Relaxed point defects in Sn5B2O13 (P2)

Each is one defect in a periodic cell, named by the atoms that it adds and removes. Nearby atoms may have rearranged, and its site needn't be the most stable one. Unless it was free, the lattice is the bulk crystal's, which may come from another functional.

Sn in place of one B atom (B15O104Sn41, charge -1), loosely relaxed in r2SCAN:
160
Lattice="6.7044 -6.4363 0.0088 6.7044 6.4363 0.0088 2.7253 0 21.4302" pbc="T T T"
O 5.089 0.005 0.213
O 5.057 -3.22 0.319
O 11.781 0.037 0.35
O 5.053 3.259 0.331
O 2.993 -1.582 1.54
Sn 5.046 -1.591 1.541
Sn 5.061 1.604 1.498
O 7.09 -1.629 1.594
O 9.698 -1.566 1.61
Sn 11.732 -1.559 1.61
O 3.005 1.635 1.556
O 9.686 1.612 1.595
Sn 11.72 1.643 1.627
O 7.087 1.676 1.615
O 7.07 -4.804 1.695
Sn 8.412 -3.194 1.732
Sn 1.694 0.028 1.7
Sn 8.415 3.253 1.744
O 7.076 4.872 1.684
Sn 8.352 0.021 1.766
O 5.047 -0.005 2.748
O 4.929 -3.179 2.97
O 11.614 0.069 3.001
O 5.022 3.379 3.013
O 8.617 -3.37 3.726
O 1.948 -0.107 3.722
O 8.311 -0.14 3.74
O 8.636 3.119 3.727
B 5.315 -3.002 4.334
B 12.018 0.232 4.35
B 5.435 3.612 4.341
O 6.567 -5.622 4.478
O 6.553 -2.414 4.488
Sn 4.298 0.966 4.451
O 6.656 4.224 4.531
O 6.573 1.351 4.63
B 7.766 -3.013 4.679
B 1.059 0.177 4.685
B 7.534 0.416 4.686
B 7.798 3.427 4.699
O 4.546 -3.449 5.318
O 11.239 -0.162 5.339
O 4.628 3.231 5.356
O 4.598 -0.579 5.603
O 8.124 -3.233 6.042
O 1.421 -0.023 6.04
O 7.945 0.004 6.051
O 8.151 3.229 6.066
Sn 4.666 -3.263 7.325
Sn 11.381 -0.026 7.345
O 6.019 -4.866 7.37
Sn 8.058 -4.846 7.407
Sn 8.044 -1.623 7.38
O 10.078 -1.63 7.447
O 3.391 1.574 7.37
Sn 8.017 1.581 7.376
O 10.063 1.561 7.44
Sn 4.695 3.202 7.381
O 6.022 4.819 7.414
Sn 8.057 4.795 7.44
Sn 4.709 -0.096 7.471
O 5.982 1.584 7.469
O 6.034 -1.726 7.558
O 3.351 -1.712 7.652
O 8.093 -3.251 8.669
O 1.344 -0.012 8.673
O 8.037 -0.025 8.672
O 7.977 3.162 8.683
O 4.721 -3.286 9.445
O 11.418 -0.034 9.433
O 4.711 -0.028 9.491
O 4.696 3.186 9.45
O 6.766 -4.857 10.749
O 9.358 -4.855 10.736
Sn 8.059 -3.247 10.704
Sn 4.704 -1.669 10.743
O 9.352 -1.633 10.73
Sn 11.407 -1.633 10.746
Sn 8.054 -0.025 10.703
O 9.35 1.58 10.733
Sn 11.409 1.565 10.744
Sn 8.054 3.187 10.714
O 6.762 4.804 10.744
O 9.349 4.794 10.731
Sn 8.061 6.413 10.726
O 6.762 -1.641 10.751
Sn 4.705 1.582 10.778
O 6.755 1.581 10.775
O 11.4 -3.236 12.069
O 4.688 -0.045 12.06
O 11.403 -0.034 12.059
O 11.398 3.174 12.066
O 8.091 -3.243 12.761
O 8.089 -0.023 12.757
O 14.796 -0.022 12.786
O 8.087 3.207 12.767
Sn 8.076 -4.84 14.029
O 6.046 -1.637 14.017
Sn 8.076 -1.625 14.009
O 12.751 -1.631 14.031
O 6.047 1.585 14.01
Sn 8.076 1.596 14.007
O 12.752 1.583 14.029
Sn 8.076 4.814 14.035
O 10.111 -4.845 14.088
Sn 11.445 -3.24 14.138
O 10.114 -1.628 14.087
Sn 4.739 -0.021 14.118
Sn 11.443 -0.019 14.132
O 10.11 1.587 14.088
Sn 11.442 3.194 14.132
O 10.111 4.805 14.097
O 8.023 -3.21 15.373
O 8.037 0.004 15.356
O 14.726 0.005 15.398
O 8.026 3.216 15.379
O 11.606 -3.393 16.13
O 4.897 -0.176 16.111
O 11.6 -0.177 16.13
O 11.6 3.039 16.126
B 8.381 -3 16.73
B 8.382 0.218 16.709
B 8.377 3.441 16.735
B 15.084 0.224 16.754
O 9.59 -5.557 16.915
O 9.587 -2.343 16.907
O 9.585 0.868 16.919
O 9.587 4.091 16.92
B 10.809 -2.979 17.099
B 4.103 0.233 17.084
B 10.808 0.231 17.105
B 10.807 3.446 17.101
O 7.567 -3.397 17.686
O 7.542 -0.168 17.65
O 14.271 -0.159 17.716
O 7.549 3.073 17.69
O 4.473 0.041 18.435
O 11.177 -3.164 18.45
O 11.174 0.045 18.459
O 11.175 3.258 18.452
Sn 7.743 0.016 19.625
O 9.069 -4.808 19.717
Sn 7.735 -3.207 19.678
O 9.069 -1.606 19.684
Sn 14.445 0.021 19.708
O 9.068 1.646 19.694
Sn 7.734 3.244 19.68
O 9.067 4.85 19.731
Sn 4.407 -1.589 19.815
O 6.436 -1.604 19.787
Sn 11.1 -1.583 19.845
O 13.139 -1.586 19.84
Sn 4.407 1.636 19.801
O 6.437 1.629 19.793
Sn 11.102 1.632 19.846
O 13.138 1.618 19.83
O 11.089 -3.21 21.071
O 4.367 0.025 21.051
O 11.063 0.02 21.089
O 11.075 3.245 21.079

Sn in place of one B atom (B15O104Sn41, charge +2, atomic moments summing to 0.8 μB), loosely relaxed in r2SCAN:
160
Lattice="6.7044 -6.4363 0.0088 6.7044 6.4363 0.0088 2.7253 0 21.4302" pbc="T T T"
O 5.105 0.119 0.242
O 5.107 3.46 0.28
O 5.056 -3.031 0.353
O 11.796 0.201 0.351
Sn 5.061 1.786 1.354
O 9.685 -1.451 1.593
O 2.972 -1.401 1.65
Sn 5.027 -1.412 1.59
Sn 11.718 -1.401 1.572
Sn 1.674 0.197 1.629
O 2.995 1.786 1.571
O 9.678 1.782 1.599
Sn 11.707 1.807 1.611
Sn 8.388 -3.039 1.736
O 7.067 -1.438 1.725
Sn 8.387 0.176 1.702
O 7.073 1.799 1.711
Sn 8.4 3.404 1.744
O 7.063 -4.657 1.77
O 7.069 5.055 1.834
O 4.897 0.34 2.801
O 4.963 3.389 2.902
O 4.931 -2.997 2.992
O 11.54 0.182 2.983
O 8.714 -3.347 3.749
O 8.547 -0.052 3.694
O 8.614 3.276 3.734
O 2.087 0.273 3.809
B 5.373 3.43 4.214
B 5.375 -2.932 4.347
B 11.978 0.203 4.323
O 6.573 -5.727 4.406
Sn 3.934 0.962 4.412
O 6.647 -2.388 4.478
O 6.782 1.18 4.578
O 6.516 4.043 4.596
B 7.826 -3.043 4.704
B 7.806 0.272 4.735
B 7.768 3.41 4.734
B 1.066 0.237 4.757
O 4.585 2.756 5.15
O 4.641 -3.459 5.316
O 11.256 -0.264 5.32
O 4.604 -0.437 5.499
O 8.133 -3.356 6.052
O 1.407 -0.102 6.051
O 8.072 -0.105 6.057
O 8.144 3.145 6.071
O 3.398 1.468 7.249
Sn 4.701 -3.368 7.332
O 10.116 -1.783 7.341
Sn 11.408 -0.15 7.34
O 6.025 1.487 7.315
O 12.736 1.454 7.346
O 6.027 4.664 7.332
O 6.054 -1.788 7.427
Sn 8.076 -1.743 7.421
Sn 8.082 1.49 7.43
O 10.108 1.456 7.394
Sn 4.716 3.071 7.421
Sn 8.048 -4.945 7.485
O 3.392 -1.781 7.521
Sn 4.738 -0.187 7.461
Sn 8.078 4.683 7.47
O 8.111 -3.342 8.69
O 1.367 -0.133 8.675
O 8.072 -0.135 8.665
O 8.018 3.066 8.695
O 4.746 -3.37 9.412
O 11.434 -0.151 9.406
O 4.718 3.064 9.446
O 4.735 -0.112 9.467
O 6.79 -4.962 10.705
O 9.376 -4.961 10.712
O 6.783 -1.742 10.713
O 9.377 -1.741 10.706
Sn 8.08 -0.135 10.739
O 6.782 1.473 10.734
O 9.373 1.473 10.7
Sn 11.433 1.469 10.744
O 6.783 4.694 10.712
O 9.375 4.694 10.705
Sn 8.079 -3.347 10.758
Sn 4.728 -1.762 10.756
Sn 11.432 -1.737 10.768
Sn 4.729 1.478 10.812
Sn 8.081 3.082 10.752
Sn 8.08 6.3 10.76
O 11.428 -0.126 12.046
O 11.424 -3.335 12.068
O 4.712 -0.152 12.057
O 11.424 3.075 12.051
O 8.083 -3.334 12.789
O 8.083 -0.12 12.775
O 14.788 -0.109 12.801
O 8.082 3.11 12.781
O 6.041 -1.73 14.042
Sn 8.073 -1.712 14.05
O 6.038 1.488 14.034
Sn 8.073 1.506 14.03
Sn 8.073 -4.925 14.063
O 10.113 -1.724 14.072
O 12.745 -1.725 14.055
Sn 4.732 -0.125 14.142
Sn 11.436 -0.118 14.14
O 3.409 1.494 14.065
O 10.111 1.493 14.067
O 12.745 1.489 14.054
Sn 11.438 3.096 14.14
Sn 8.074 4.728 14.053
O 10.11 4.708 14.075
Sn 11.439 -3.337 14.155
O 8.03 -3.297 15.404
O 8.043 -0.078 15.377
O 14.739 -0.083 15.413
O 8.033 3.128 15.383
O 11.547 -3.455 16.148
O 4.833 -0.234 16.137
O 11.535 -0.23 16.145
O 11.538 2.98 16.141
B 8.348 0.22 16.723
B 8.345 3.421 16.728
B 8.352 -3.002 16.755
B 15.053 0.22 16.762
O 9.546 -5.54 16.938
O 9.551 -2.326 16.929
O 9.539 0.891 16.939
O 9.538 4.094 16.934
B 10.782 -2.939 17.092
B 4.076 0.284 17.085
B 10.778 0.279 17.098
B 10.774 3.482 17.091
O 7.499 -3.298 17.716
O 7.467 -0.071 17.663
O 14.193 -0.068 17.719
O 7.473 3.126 17.676
O 4.49 0.19 18.446
O 11.193 -3.033 18.456
O 11.18 0.186 18.463
O 11.179 3.386 18.457
Sn 7.716 0.156 19.614
Sn 7.714 3.402 19.622
O 9.048 -4.658 19.742
Sn 7.715 -3.053 19.683
O 9.049 -1.452 19.69
Sn 14.419 0.176 19.685
O 9.04 1.784 19.739
O 9.049 5.003 19.71
O 6.414 -1.456 19.845
Sn 4.386 -1.444 19.777
Sn 11.086 -1.439 19.815
Sn 4.388 1.791 19.788
Sn 11.088 1.786 19.825
O 13.121 -1.446 19.877
O 6.43 1.771 19.89
O 13.12 1.77 19.891
O 4.328 0.169 21.047
O 11.036 -3.054 21.099
O 11.032 0.17 21.085
O 11.032 3.412 21.108
